Relaxed surfaces of LiRu8Mn (P-6m2)

Miller indices refer to the conventional cell with roughly a = 2.7 Å, c = 21.3 Å. A slab's termination, or an adsorbate's site, needn't be the most stable one. Unless it was free, the lattice is the bulk crystal's, which may come from another functional.

A (0001) slab (4 Li, 4 Mn and 32 Ru atoms), relaxed in r2SCAN with the first 24 atoms held:
40
Lattice="4.6766 0 0 0 5.4076 0 0 0 33.6265" pbc="T T F"
Ru 2.337 1.355 11.588
Ru 4.676 2.701 11.588
Ru 2.337 4.059 11.588
Ru 4.676 5.405 11.588
Ru 1.557 0.004 13.702
Ru 3.895 1.348 13.702
Ru 1.557 2.708 13.702
Ru 3.895 4.052 13.702
Ru 2.336 1.372 15.832
Ru 4.674 2.684 15.832
Ru 2.336 4.075 15.832
Ru 4.674 5.388 15.832
Mn 1.551 0.058 17.964
Mn 3.89 1.294 17.964
Mn 1.551 2.762 17.964
Mn 3.89 3.997 17.964
Ru 2.336 1.372 20.095
Ru 4.674 2.684 20.095
Ru 2.336 4.075 20.095
Ru 4.674 5.388 20.095
Ru 1.557 0.004 22.225
Ru 3.896 1.348 22.225
Ru 1.557 2.708 22.225
Ru 3.896 4.052 22.225
Li 2.334 1.354 7.359
Li 4.672 2.702 7.359
Li 2.334 4.058 7.359
Li 4.672 5.405 7.359
Ru 1.563 0.004 9.51
Ru 3.901 1.348 9.51
Ru 1.563 2.708 9.51
Ru 3.901 4.052 9.51
Ru 2.337 1.354 24.354
Ru 4.675 2.702 24.354
Ru 2.337 4.058 24.354
Ru 4.675 5.405 24.354
Ru 1.562 0.004 26.403
Ru 3.9 1.349 26.403
Ru 1.562 2.708 26.403
Ru 3.9 4.052 26.403
